Relaxed structures from a DFT study of the reaction Si-C + HF → Si-F + H-C of one molecule with one Si-C bond in organosilicate glass (SiCOH) with CH2 as a quarter of its bridges (modelled as Si32C16O48H32)

They can include metastable forms, forms that only their symmetry keeps from distorting, and reference structures, such as a clean host or a free molecule. Many lattices were held, and may come from another functional. Learned potentials proposed many of the starting structures, and made any amorphous part.

A cell of the film with the gas or its products, at a minimum along the reaction's path (16 C, 1 F, 33 H, 48 O and 32 Si atoms), relaxed in r2SCAN+rVV10:
130
Lattice="12.08 0.0068 0.0927 0.0092 11.5785 -0.2185 0.0942 -0.2168 11.8765" pbc="T T T"
O 9.31 9.703 -0.111
O 8.835 7.101 0.042
O 8.559 0.616 0.214
H 10.288 3.909 0.346
O 2.411 2.025 0.391
H 1.31 9.514 0.404
C 6.651 5.403 0.469
Si 8.511 5.605 0.663
H 3.875 6.628 0.746
O 11.222 7.976 0.728
Si 3.281 0.811 1.036
Si 1.542 3.257 0.996
O 4.744 1.345 1.417
C 1.478 9.296 1.456
H 2.508 8.934 1.557
Si 11.423 1.446 1.683
O 7.168 2.217 1.748
Si 8.293 1.02 1.776
C 4.024 6.426 1.819
O 1.097 6.512 1.84
Si 0.281 7.941 1.819
O 0.345 2.684 1.918
O 2.448 4.191 1.915
H 6.883 10.676 1.93
Si 5.553 5.352 1.973
O 12.004 0.043 2.256
H 4.247 7.4 2.274
O 2.561 0.262 2.382
Si 5.68 2.259 2.408
O 5.211 3.813 2.374
Si 2.422 5.726 2.409
C 9.129 5.741 2.438
H 9.676 6.693 2.439
F 6.593 8.407 2.362
Si 1.291 10.855 2.401
C 9.821 1.78 2.485
H 9.654 2.863 2.487
C 7.634 11.187 2.551
H 9.879 4.974 2.669
H 8.415 10.435 2.729
H 6.447 7.55 2.776
O 6.399 6.032 3.252
H 9.922 1.483 3.539
H 10.694 8.877 3.475
C 11.59 8.248 3.584
Si 7.934 5.808 3.846
O 2.294 5.599 4.026
H 11.276 7.304 4.049
O 1.169 10.542 3.995
C 5.689 1.564 4.117
H 4.89 10.125 4.16
Si 6.783 0.054 4.375
H 4.663 1.33 4.434
O 8.013 4.368 4.631
O 2.114 8.163 4.579
Si 0.743 9.089 4.611
H 7.996 8.143 4.667
H 6.325 9.277 4.665
H 6.038 2.361 4.786
C 5.771 10.209 4.819
C 8.216 7.16 5.1
Si 2.222 6.665 5.215
H 9.302 7.17 5.302
O 7.997 0.36 5.474
O 0.898 6.455 6.136
O 3.53 6.498 6.13
H 0.564 1.833 6.244
Si 8.339 4.101 6.2
H 0.827 3.569 6.448
O 9.955 3.995 6.423
C 0.178 9.225 6.362
H 11.245 9.65 6.497
Si 5.1 10.225 6.527
O 7.676 2.694 6.649
Si 8.369 1.226 6.779
Si 7.488 6.885 6.802
O 4.073 8.983 6.785
C 0.438 2.67 6.944
O 5.895 7.123 6.933
H 0.848 9.918 6.891
O 4.28 0.038 6.998
O 9.974 1.446 6.951
O 7.7 5.285 7.073
Si 4.348 7.431 7.16
Si 0.271 7.56 7.173
Si 10.711 2.865 7.346
O 10.902 6.985 7.646
H 8.563 8.891 7.679
O 6.22 10.122 7.73
O 7.872 0.54 8.135
C 8.308 7.912 8.103
O 2.906 1.82 8.278
Si 3.877 0.553 8.494
Si 1.41 2.408 8.494
O 1.251 7.675 8.455
O 3.835 7.126 8.674
Si 9.774 7.098 8.81
Si 6.805 11.249 8.763
O 10.383 3.223 8.918
H 7.571 8.097 8.893
H 10.615 10.356 9.047
O 3.043 10.921 8.975
O 1.661 3.88 9.135
H 9.968 0.411 9.223
H 5.803 1.847 9.33
O 9.305 5.617 9.279
C 5.424 0.829 9.489
O 0.59 1.415 9.489
Si 2.457 7.416 9.49
C 10.394 11.228 9.676
Si 10.222 4.472 9.965
O 7.639 10.521 9.961
O 11.668 5.222 10.138
O 10.477 7.887 10.056
Si 1.122 4.818 10.326
O 2.063 6.144 10.428
O 2.664 8.741 10.402
Si 2.528 10.358 10.39
Si 11.939 0.364 10.578
H 5.199 0.737 10.558
O 0.971 10.769 10.607
Si 9.012 10.78 10.839
H 8.863 3.152 11.526
C 9.53 4.021 11.613
Si 10.051 8.001 11.621
O 3.444 10.987 11.584
O 1.095 3.952 11.674
H 6.538 4.291 11.744
H 6.44 6.046 11.733
O 11.523 1.147 11.936

A cell of the film with the gas or its products, at a minimum along the reaction's path (16 C, 1 F, 33 H, 48 O and 32 Si atoms), relaxed in r2SCAN+rVV10:
130
Lattice="12.08 0.0068 0.0927 0.0092 11.5785 -0.2185 0.0942 -0.2168 11.8765" pbc="T T T"
O 9.302 9.718 -0.107
H 6.508 4.356 0.014
O 11.405 1.353 0.081
O 8.722 7.182 0.095
O 8.527 0.619 0.214
O 2.381 2.032 0.406
H 10.356 4.025 0.39
H 1.194 9.557 0.409
C 6.652 5.333 0.493
H 7.382 8.05 0.617
Si 8.492 5.617 0.698
H 3.884 6.66 0.761
O 11.169 7.935 0.761
Si 3.245 0.812 1.046
Si 1.512 3.266 1.009
F 6.596 8.399 1.034
O 4.712 1.327 1.431
C 1.413 9.314 1.447
H 2.449 8.957 1.491
Si 11.391 1.456 1.703
O 7.13 2.208 1.745
Si 8.26 1.019 1.778
C 4.022 6.443 1.832
Si 0.253 7.937 1.839
O 0.317 2.691 1.934
O 2.42 4.208 1.915
O 1.086 6.524 1.855
H 6.91 10.616 1.944
Si 5.546 5.365 2.008
O 11.959 0.056 2.299
H 4.269 7.403 2.304
O 2.52 0.264 2.389
Si 5.641 2.267 2.407
O 5.156 3.808 2.35
Si 2.42 5.741 2.415
Si 1.251 10.86 2.418
C 9.78 1.797 2.485
H 9.607 2.88 2.47
C 9.107 5.796 2.46
H 9.651 6.749 2.457
C 7.628 11.175 2.565
H 9.859 5.035 2.706
H 8.446 10.47 2.776
O 6.366 5.961 3.3
H 9.874 1.519 3.545
H 10.68 8.88 3.507
C 11.573 8.245 3.608
Si 7.89 5.843 3.859
O 2.285 5.604 4.033
O 1.151 10.536 4.011
C 5.677 1.577 4.122
H 11.256 7.302 4.074
H 4.815 10.194 4.163
Si 6.758 0.058 4.378
H 4.657 1.361 4.466
O 8.072 4.402 4.642
O 2.102 8.162 4.602
Si 0.731 9.085 4.631
H 6.226 9.258 4.59
H 7.906 8.174 4.697
H 6.053 2.378 4.774
C 5.722 10.212 4.791
C 8.17 7.196 5.115
Si 2.209 6.66 5.23
H 9.258 7.237 5.298
O 7.965 0.355 5.489
O 0.879 6.45 6.145
Si 8.357 4.117 6.207
O 3.506 6.486 6.157
H 0.556 1.829 6.278
C 0.165 9.219 6.383
H 0.806 3.567 6.48
O 9.967 4.001 6.466
H 11.233 9.646 6.519
Si 5.088 10.21 6.518
O 7.68 2.708 6.636
Si 8.352 1.235 6.782
Si 7.47 6.889 6.819
O 4.069 8.969 6.793
H 0.837 9.909 6.914
O 4.264 0.019 7.002
O 9.96 1.442 6.96
C 0.427 2.665 6.979
O 5.877 7.101 6.975
O 7.71 5.294 7.086
Si 4.332 7.418 7.181
Si 0.256 7.551 7.188
Si 10.7 2.853 7.378
O 10.882 6.984 7.662
H 8.55 8.89 7.711
O 6.23 10.12 7.702
O 7.848 0.563 8.145
C 8.29 7.91 8.128
O 2.895 1.797 8.285
Si 3.859 0.526 8.501
Si 1.411 2.402 8.518
O 1.231 7.658 8.474
O 3.817 7.127 8.697
Si 9.753 7.085 8.822
Si 6.792 11.242 8.755
H 7.552 8.091 8.918
O 10.356 3.199 8.954
H 10.6 10.37 9.048
O 3.017 10.898 8.979
H 9.952 0.424 9.226
O 1.689 3.867 9.162
O 9.287 5.607 9.302
H 5.773 1.821 9.357
C 5.401 0.797 9.499
O 0.585 1.422 9.52
Si 2.438 7.409 9.511
C 10.377 11.241 9.679
O 7.632 10.512 9.95
Si 10.224 4.47 9.977
O 11.675 5.217 10.096
O 10.454 7.854 10.086
Si 1.12 4.811 10.334
O 2.633 8.734 10.425
Si 2.499 10.349 10.4
O 2.054 6.138 10.453
Si 11.921 0.368 10.593
H 5.178 0.683 10.566
O 0.94 10.759 10.609
Si 8.993 10.793 10.835
H 8.94 3.181 11.619
H 6.393 5.866 11.649
Si 10.031 8.013 11.638
O 3.406 10.991 11.591
O 1.047 3.951 11.685
C 9.577 4.076 11.656

A cell of the film after the reaction (16 C, 1 F, 33 H, 48 O and 32 Si atoms), relaxed in r2SCAN+rVV10:
130
Lattice="12.08 0.0068 0.0927 0.0092 11.5785 -0.2185 0.0942 -0.2168 11.8765" pbc="T T T"
O 8.727 7.061 0.02
Si 8.14 5.524 0.121
O 8.6 0.534 0.18
C 6.265 5.68 0.235
H 1.158 9.476 0.403
O 2.462 2.026 0.666
O 11.043 7.963 0.983
Si 3.42 0.791 1.061
Si 1.64 3.344 1.108
H 3.761 6.911 1.17
O 4.913 1.319 1.296
H 2.422 8.846 1.445
C 1.414 9.275 1.443
Si 11.471 1.516 1.549
H 9.989 4.94 1.615
O 7.3 2.17 1.748
O 0.182 2.917 1.664
H 8.668 3.75 1.667
C 8.898 4.815 1.652
Si 8.345 0.899 1.752
H 6.773 10.659 1.844
Si 5.502 5.425 1.92
O 0.268 0.249 1.963
O 1.022 6.531 1.972
Si 0.205 7.968 1.967
O 5.274 3.817 2.147
C 3.942 6.455 2.158
Si 5.771 2.284 2.302
O 2.329 4.174 2.291
Si 1.447 10.886 2.321
O 2.873 0.078 2.405
C 9.92 1.496 2.533
C 7.547 11.103 2.49
Si 2.294 5.749 2.667
H 8.263 10.298 2.709
H 4.21 7.297 2.814
H 9.747 2.497 2.946
O 6.626 5.916 3.03
Si 8.218 5.586 3.149
F 8.97 6.987 3.317
H 10.137 0.852 3.397
H 10.732 9.012 3.629
C 11.631 8.392 3.755
O 1.234 10.707 3.913
C 5.69 1.628 4.024
H 4.642 10.349 4.17
Si 6.694 0.057 4.298
H 4.645 1.449 4.312
O 2.006 5.741 4.269
H 11.308 7.489 4.287
H 6.031 9.297 4.417
O 8.459 4.69 4.466
Si 0.831 9.314 4.644
H 6.071 2.402 4.704
O 2.181 8.347 4.678
C 5.598 10.26 4.711
H 7.329 7.75 4.92
O 7.903 0.339 5.404
Si 2.156 6.875 5.39
H 8.965 7.777 5.582
C 7.911 7.942 5.824
Si 8.62 4.241 6.002
H 7.805 8.994 6.1
H 0.761 1.593 6.227
O 3.53 6.557 6.166
O 7.864 2.822 6.274
H 1.011 3.342 6.256
O 10.205 3.98 6.275
O 0.878 6.899 6.401
C 0.407 9.731 6.373
Si 5.146 10.226 6.492
H 11.57 10.334 6.531
Si 8.405 1.316 6.582
O 10.033 1.395 6.678
C 0.588 2.5 6.821
H 1.244 10.319 6.776
O 4.308 8.904 6.922
O 4.238 -0.019 7.007
O 7.947 5.328 6.968
Si 10.857 2.748 7.136
Si 7.432 6.859 7.232
Si 4.332 7.34 7.332
Si 0.254 8.151 7.269
O 5.816 6.762 7.444
O 6.405 10.27 7.548
O 10.761 7.909 7.642
O 7.886 0.823 8.029
O 2.973 1.85 8.355
Si 3.888 0.526 8.508
Si 1.44 2.387 8.457
O 1.097 8.202 8.642
Si 6.902 11.397 8.623
O 10.517 3.027 8.719
O 10.287 5.597 8.69
O 3.546 7.092 8.726
C 8.191 7.474 8.791
Si 9.992 7.173 8.867
H 7.949 8.537 8.887
H 10.7 10.229 9.034
O 3.045 10.89 8.977
H 10.033 0.271 9.091
O 1.501 3.893 9.082
H 5.742 1.884 9.347
C 5.458 0.828 9.45
O 0.639 1.362 9.43
H 7.715 6.968 9.64
Si 2.237 7.538 9.563
C 10.458 11.138 9.6
Si 10.286 4.321 9.686
H 7.927 4.272 9.765
O 7.722 10.617 9.797
O 1.614 6.252 10.318
O 10.692 7.669 10.255
Si 1.071 4.725 10.404
Si 2.546 10.365 10.418
Si 11.96 0.338 10.517
H 5.287 0.649 10.517
O 2.697 8.75 10.547
C 8.681 4.187 10.563
O 0.997 10.787 10.644
O 11.546 4.573 10.695
Si 9.055 10.743 10.754
H 8.573 3.167 10.968
H 5.878 4.781 11.399
O 3.5 11.054 11.533
O 9.348 9.4 11.646
O 1.749 4.085 11.702
Si 10.016 7.914 11.71
O 11.445 1.161 11.814
H 6.118 6.481 11.769

A cell of the film with the gas or its products, at a minimum along the reaction's path (16 C, 1 F, 33 H, 48 O and 32 Si atoms), relaxed in r2SCAN+rVV10:
130
Lattice="11.8382 0.1619 0.2626 0.1612 11.999 0.07 0.2624 0.0721 12.0268" pbc="T T T"
C 9.446 9.161 0.301
O 8.126 4.082 0.51
H 9.856 10.059 0.784
H 1.404 0.973 0.9
O 4.76 1.439 0.866
H 7.364 11.567 0.912
O 8.383 6.632 0.973
O 2.375 9.853 1.001
H 4.141 3.926 1.416
Si 8.547 8.136 1.602
Si 5.915 9.715 1.56
Si 8.094 5.2 1.69
H 7.271 2.505 1.753
C 6.723 11.368 1.777
O 7.046 8.636 1.982
Si 5.628 0.894 2.142
H 1.108 4.845 2.155
O 6.643 5.138 2.405
C 4.105 4.117 2.496
H 10.339 4.841 2.51
H 2.523 7.384 2.495
O 4.597 9.56 2.493
Si 2.978 9.694 2.49
H 3.941 5.202 2.61
H 7.408 11.199 2.622
C 6.68 2.3 2.656
O 2.429 1.728 2.905
H 0.274 3.455 2.866
C 1.053 4.205 3.045
C 9.371 4.986 3.011
H 1.121 8.289 3.05
H 10.535 8.396 3.023
Si 5.84 3.898 3.164
C 9.501 8.075 3.211
C 2.21 8.192 3.173
Si 2.665 3.316 3.307
O 2.564 11.057 3.276
O 4.653 0.454 3.433
H 7.391 1.998 3.432
H 9.191 4.078 3.603
Si 3.025 0.449 3.731
H 9.061 8.835 3.872
Si 9.651 6.458 4.139
H 5.699 11.26 4.347
Si 0.642 5.197 4.544
O 11.21 6.354 4.636
F 6.368 10.692 4.725
O 3.033 3.32 4.903
O 1.927 6.097 4.947
Si 2.483 7.616 4.885
C 6.049 4.136 5.014
H 7.058 0.839 5.109
H 7.02 4.656 5.083
O 4.058 7.584 5.289
H 5.301 4.87 5.355
C 2.654 0.614 5.512
O 8.694 6.415 5.474
H 1.571 0.459 5.616
H 8.318 1.89 5.766
O 0.343 4.165 5.77
O 1.695 8.577 5.92
H 8.848 10.637 5.893
C 7.344 1.425 5.988
Si 3.132 2.267 6.144
H 3.295 11.801 6.133
O 6.519 7.685 6.179
Si 6.151 2.804 6.321
Si 4.982 8.006 6.539
O 4.657 2.235 6.678
Si 7.898 7.046 6.739
H 9.977 11.622 6.806
O 4.734 9.562 6.892
C 9.091 10.975 6.913
Si 0.993 4.011 7.239
Si 7.583 0.172 7.332
O 2.123 2.85 7.28
Si 0.923 8.956 7.279
O 11.177 9.079 7.259
O 8.746 8.201 7.467
O 6.732 3.451 7.702
O 1.677 5.407 7.707
O 1.33 10.479 7.681
O 6.301 11.485 7.687
Si 9.696 9.468 7.803
O 7.561 5.929 7.862
O 4.551 7.169 7.852
Si 5.054 10.586 8.107
O 3.722 11.462 8.374
O 11.633 3.829 8.535
O 1.318 7.897 8.45
O 8.039 0.887 8.736
Si 6.873 4.707 8.678
Si 2.183 11.199 8.871
Si 1.594 6.387 9.002
O 1.445 0.674 9.202
O 5.389 5.109 9.214
Si 4.58 6.502 9.319
H 3.903 2.26 9.441
O 9.841 9.657 9.424
O 5.384 9.792 9.464
O 3.035 6.315 9.774
O 7.768 4.309 9.956
Si 11.66 4.136 10.138
H 11.181 6.5 10.2
H 2.735 9.215 10.209
Si 7.687 0.741 10.3
C 2.103 10.101 10.332
C 12.101 5.928 10.397
O 5.348 7.402 10.421
O 7.616 8.806 10.422
H 1.069 9.749 10.444
Si 1.799 1.622 10.518
C 3.584 2.17 10.489
O 0.9 2.978 10.549
O 6.095 0.763 10.562
Si 6.011 8.862 10.611
O 10.217 3.797 10.744
Si 8.892 9.766 10.745
H 3.649 3.177 10.919
O 8.434 11.325 10.919
O 8.357 1.972 11.113
Si 8.667 3.566 11.066
H 0.531 5.951 11.183
Si 4.706 1.009 11.367
O 4.135 11.57 11.598
Si 2.613 11.014 11.827
H 0.341 0.312 11.994
C 1.416 0.537 11.987
H 10.581 8.613 12.067
O 5.702 9.424 12.077

A cell of the film with the gas or its products, at a minimum along the reaction's path (16 C, 1 F, 33 H, 48 O and 32 Si atoms), relaxed in r2SCAN+rVV10:
130
Lattice="11.8382 0.1619 0.2626 0.1612 11.999 0.07 0.2624 0.0721 12.0268" pbc="T T T"
C 9.429 9.189 0.278
O 8.041 4.126 0.456
O 4.793 1.472 0.841
H 9.839 10.083 0.77
H 1.411 0.986 0.914
O 8.348 6.658 0.936
O 2.396 9.862 1.014
H 7.411 11.568 1.018
H 4.093 3.887 1.407
Si 8.542 8.154 1.574
Si 5.911 9.728 1.583
H 7.292 2.519 1.736
Si 8.041 5.228 1.652
C 6.701 11.378 1.831
O 7.052 8.65 1.991
Si 5.615 0.923 2.154
H 1.093 4.89 2.18
O 6.596 5.167 2.381
C 4.071 4.092 2.484
H 10.297 4.863 2.454
H 2.502 7.396 2.497
O 4.602 9.536 2.521
Si 2.986 9.704 2.511
C 6.696 2.324 2.636
H 3.905 5.18 2.582
H 7.314 11.197 2.73
H 0.244 3.485 2.843
O 2.329 1.733 2.935
H 10.601 8.282 2.876
C 9.331 5.002 2.963
Si 5.818 3.901 3.134
C 1.023 4.227 3.053
C 9.555 8.07 3.139
H 1.112 8.315 3.059
C 2.199 8.203 3.181
Si 2.623 3.312 3.315
O 2.577 11.066 3.291
O 4.609 0.583 3.409
H 7.393 2.028 3.425
H 9.159 4.09 3.55
Si 3.018 0.475 3.736
H 9.231 8.891 3.793
Si 9.627 6.47 4.092
Si 0.6 5.194 4.559
O 11.156 6.334 4.656
F 7.168 9.974 4.78
O 3.002 3.335 4.912
Si 2.454 7.615 4.889
C 6.027 4.133 4.984
O 1.874 6.11 4.964
H 6.824 0.754 5.124
H 7.001 4.646 5.054
H 6.893 9.16 5.197
H 5.281 4.867 5.332
O 4.03 7.55 5.309
O 8.628 6.476 5.403
C 2.654 0.623 5.522
H 1.575 0.452 5.64
H 8.202 1.764 5.586
O 0.305 4.166 5.789
C 7.24 1.364 5.939
O 1.701 8.598 5.927
H 9.087 10.798 5.883
O 6.503 7.809 6.123
H 3.318 11.818 6.132
Si 3.108 2.282 6.152
Si 6.123 2.805 6.295
Si 4.936 8.007 6.553
O 4.627 2.288 6.71
Si 7.882 7.103 6.692
O 4.678 9.56 6.898
C 9.18 11.055 6.947
H 10.047 11.733 7.022
Si 7.579 0.164 7.311
O 2.085 2.848 7.288
Si 0.964 4.012 7.255
Si 0.935 8.963 7.292
O 11.189 9.065 7.275
O 8.73 8.267 7.398
O 6.767 3.482 7.638
O 1.665 5.405 7.712
O 1.334 10.487 7.699
O 6.338 11.388 7.682
O 7.501 5.995 7.799
Si 9.712 9.501 7.791
O 4.621 7.143 7.864
Si 5.039 10.575 8.12
O 3.729 11.483 8.383
O 1.352 7.9 8.454
O 11.61 3.849 8.565
Si 6.896 4.728 8.626
O 7.996 0.924 8.701
Si 2.188 11.213 8.885
Si 1.61 6.386 9.006
O 1.442 0.682 9.215
O 5.425 5.092 9.226
Si 4.612 6.483 9.34
H 3.893 2.269 9.434
O 9.831 9.654 9.414
O 5.324 9.763 9.475
O 3.06 6.302 9.762
O 7.857 4.355 9.86
Si 11.666 4.153 10.169
H 11.207 6.523 10.228
H 2.736 9.225 10.224
Si 7.672 0.769 10.27
C 2.11 10.115 10.348
C 12.124 5.944 10.419
O 5.365 7.388 10.447
O 7.596 8.845 10.4
O 6.083 0.762 10.531
Si 1.803 1.631 10.53
C 3.585 2.18 10.485
H 1.073 9.769 10.459
O 0.908 2.989 10.563
Si 5.996 8.866 10.627
Si 8.877 9.796 10.728
O 10.236 3.823 10.811
H 3.652 3.188 10.914
O 8.44 11.362 10.888
Si 8.666 3.602 11.034
O 8.338 2.012 11.066
H 0.566 5.968 11.2
Si 4.712 1.025 11.362
O 4.142 11.586 11.609
Si 2.624 11.026 11.844
H 0.349 0.321 12.009
C 1.424 0.548 12.001
H 10.565 8.644 12.039
O 5.704 9.434 12.094

A cell of the film after the reaction (16 C, 1 F, 33 H, 48 O and 32 Si atoms), relaxed in r2SCAN+rVV10:
130
Lattice="11.8382 0.1619 0.2626 0.1612 11.999 0.07 0.2624 0.0721 12.0268" pbc="T T T"
O 8.046 4.007 0.236
C 9.338 9.113 0.271
O 5 1.407 0.706
O 8.274 6.565 0.84
H 9.659 10.047 0.753
H 1.316 0.773 0.964
O 2.542 9.681 0.972
H 3.968 3.576 1.175
H 7.606 11.546 1.202
Si 7.931 5.094 1.456
Si 8.534 8.015 1.561
Si 6.041 9.752 1.704
O 6.42 5.053 2.03
C 6.85 11.387 1.982
Si 5.64 0.898 2.125
H 3.635 5.019 2.114
O 7.11 8.594 2.104
H 7.416 2.485 2.201
C 3.881 3.947 2.201
H 0.89 4.778 2.151
H 10.109 4.647 2.42
Si 3.07 9.579 2.499
H 2.841 7.225 2.569
O 4.695 9.546 2.582
H 10.671 7.786 2.703
O 2.185 1.579 2.826
C 6.532 2.331 2.834
C 9.119 4.821 2.871
H 1.316 8.023 2.901
H 7.398 11.29 2.934
Si 5.595 3.96 2.97
C 0.884 4.091 3.006
Si 2.493 3.173 3.143
H 11.93 3.514 3.091
C 9.628 7.798 3.058
O 4.494 0.458 3.196
C 2.385 8.027 3.168
O 2.5 10.911 3.235
H 8.882 3.903 3.422
Si 2.937 0.347 3.615
H 9.543 8.686 3.7
H 6.897 2.005 3.814
Si 9.478 6.232 4.066
Si 0.51 4.998 4.568
O 2.981 3.208 4.703
C 5.585 4.598 4.739
H 6.315 5.418 4.745
O 10.933 5.945 4.755
H 4.609 5.049 4.941
O 1.691 6.048 4.915
Si 2.426 7.485 4.914
H 8.274 2.601 5.176
O 8.428 6.373 5.328
C 2.757 0.514 5.426
O 3.925 7.304 5.524
H 1.703 0.374 5.7
O 0.463 3.94 5.802
F 7.381 0.591 5.868
Si 3.333 2.177 5.919
O 1.658 8.546 5.864
H 9.2 10.517 5.889
C 7.881 3.139 6.036
H 8.311 4.146 6.02
H 3.482 11.707 5.97
O 4.95 2.179 6.106
Si 6.04 3.419 6.104
O 6.403 7.68 6.299
Si 7.805 6.976 6.703
Si 4.856 7.833 6.725
H 8.25 2.652 6.942
O 4.488 9.375 7.047
C 9.239 10.789 6.954
H 10.06 11.517 7.048
O 2.481 2.785 7.179
Si 1.232 3.822 7.218
O 8.787 8.068 7.338
Si 0.995 8.841 7.299
Si 7.746 11.797 7.304
O 11.246 8.851 7.371
O 6.309 11.12 7.531
O 5.827 3.982 7.635
O 1.808 5.267 7.693
O 1.344 10.38 7.709
Si 9.754 9.256 7.821
O 7.557 5.888 7.879
O 4.61 7.029 8.099
Si 4.974 10.475 8.135
O 1.49 7.761 8.417
O 3.717 11.469 8.36
O 7.896 0.755 8.515
O 11.941 3.517 8.54
Si 6.696 4.785 8.716
Si 2.188 11.144 8.883
Si 1.638 6.233 8.988
O 1.407 0.591 9.25
O 9.78 9.399 9.442
H 3.74 2.298 9.488
O 7.708 3.908 9.607
Si 4.532 6.532 9.634
O 5.345 9.856 9.563
O 5.618 5.354 9.788
O 2.989 6.133 9.91
H 11.135 6.288 9.944
Si 7.591 0.612 10.113
Si 11.682 3.949 10.085
H 2.798 9.134 10.168
O 5.998 0.72 10.32
C 12.054 5.774 10.269
C 2.165 10.012 10.325
O 7.488 8.627 10.389
H 1.135 9.646 10.441
C 3.491 2.125 10.544
O 10.149 3.666 10.471
Si 1.73 1.496 10.612
O 0.767 2.812 10.729
O 4.978 7.629 10.735
Si 5.928 8.93 10.735
Si 8.765 9.605 10.696
O 8.278 11.167 10.709
Si 8.616 3.384 10.835
O 8.357 1.777 10.941
H 3.533 3.107 11.034
H 0.362 5.876 11.062
Si 4.714 0.969 11.291
O 4.145 11.546 11.621
Si 2.666 10.889 11.845
C 1.386 0.343 12.036
H 10.53 8.659 12.027
H 0.485 12.064 12.073
O 5.909 9.624 12.172

A cell of the film with the gas or its products, at a minimum along the reaction's path (16 C, 1 F, 33 H, 48 O and 32 Si atoms), relaxed in r2SCAN+rVV10:
130
Lattice="11.8382 0.1619 0.2626 0.1612 11.999 0.07 0.2624 0.0721 12.0268" pbc="T T T"
O 8.015 4.064 0.411
H 9.806 10.022 0.701
O 4.769 1.426 0.78
H 1.433 0.975 0.868
O 8.306 6.602 0.887
H 7.361 11.498 0.917
O 2.386 9.859 0.991
H 4.072 3.827 1.369
Si 8.515 8.097 1.523
Si 5.873 9.647 1.521
Si 8.027 5.168 1.608
H 7.293 2.453 1.691
C 6.661 11.31 1.739
O 7.037 8.61 1.972
Si 5.593 0.866 2.084
H 1.095 4.821 2.127
O 6.585 5.1 2.341
C 4.061 4.03 2.447
H 10.291 4.809 2.386
H 2.449 7.363 2.447
H 3.902 5.118 2.55
O 4.58 9.489 2.483
Si 2.963 9.668 2.487
C 6.685 2.251 2.58
H 7.3 11.137 2.623
H 0.238 3.428 2.81
H 10.595 8.203 2.787
O 2.324 1.677 2.926
C 9.33 4.944 2.903
C 1.019 4.171 3.009
H 1.075 8.295 3.034
Si 5.81 3.831 3.084
C 9.55 8.007 3.07
C 2.162 8.169 3.139
Si 2.615 3.262 3.289
O 2.569 11.013 3.303
O 4.608 0.517 3.354
H 7.371 1.947 3.376
H 9.169 4.038 3.502
Si 3.022 0.426 3.723
H 9.261 8.833 3.734
Si 9.622 6.408 4.035
Si 0.593 5.152 4.505
O 11.157 6.298 4.587
Si 2.444 7.572 4.841
O 3.006 3.298 4.885
C 6.032 4.059 4.932
O 1.871 6.064 4.908
H 7.025 4.538 4.991
H 6.549 0.601 5.146
O 4.024 7.519 5.232
H 5.314 4.819 5.28
O 8.626 6.421 5.338
H 8.033 1.534 5.401
C 2.707 0.588 5.519
H 1.638 0.379 5.664
O 0.3 4.127 5.731
H 8.918 10.636 5.808
C 7.096 1.216 5.877
O 1.695 8.544 5.894
Si 3.097 2.266 6.144
O 6.489 7.696 6.098
H 3.405 11.803 6.124
Si 6.097 2.738 6.243
F 9.296 3.329 6.327
Si 4.945 7.955 6.477
Si 7.873 7.04 6.626
O 4.602 2.335 6.757
O 4.682 9.511 6.836
C 9.099 10.953 6.847
H 9.961 11.64 6.793
H 8.549 3.333 6.912
Si 0.924 3.979 7.205
O 11.18 9.031 7.227
O 2.042 2.809 7.256
Si 0.926 8.916 7.253
Si 7.691 12.073 7.345
O 8.737 8.183 7.353
O 6.9 3.405 7.537
O 1.631 5.372 7.659
O 7.542 5.918 7.749
Si 9.691 9.434 7.729
O 1.319 10.441 7.66
O 4.56 7.107 7.792
O 6.329 11.284 7.751
Si 5 10.475 8.106
O 1.337 7.861 8.425
O 3.71 11.411 8.359
O 11.575 3.828 8.521
O 8.001 0.871 8.629
Si 6.901 4.669 8.553
Si 2.163 11.164 8.854
O 5.388 4.989 9.05
Si 1.597 6.341 8.96
O 1.429 0.641 9.172
Si 4.596 6.395 9.236
H 3.874 2.246 9.377
O 9.798 9.619 9.35
O 5.222 9.625 9.45
O 3.055 6.226 9.703
O 7.803 4.288 9.826
Si 11.645 4.124 10.122
Si 7.665 0.725 10.203
H 11.205 6.495 10.205
H 2.677 9.178 10.201
O 7.556 8.804 10.325
C 2.07 10.08 10.325
C 3.569 2.146 10.428
C 12.118 5.907 10.384
O 5.405 7.238 10.361
O 6.075 0.748 10.463
Si 1.787 1.599 10.479
O 0.881 2.949 10.51
H 1.027 9.758 10.45
Si 5.962 8.744 10.572
Si 8.84 9.746 10.662
O 10.209 3.808 10.762
O 8.408 11.312 10.828
H 3.64 3.149 10.87
O 8.349 1.957 11
Si 8.647 3.552 10.989
H 0.573 5.921 11.164
Si 4.699 0.986 11.294
O 4.146 11.536 11.539
Si 2.619 11 11.803
H 0.359 0.299 11.993
C 1.433 0.529 11.963
H 10.518 8.581 11.969
O 5.66 9.284 12.051
C 9.649 9.203 12.239
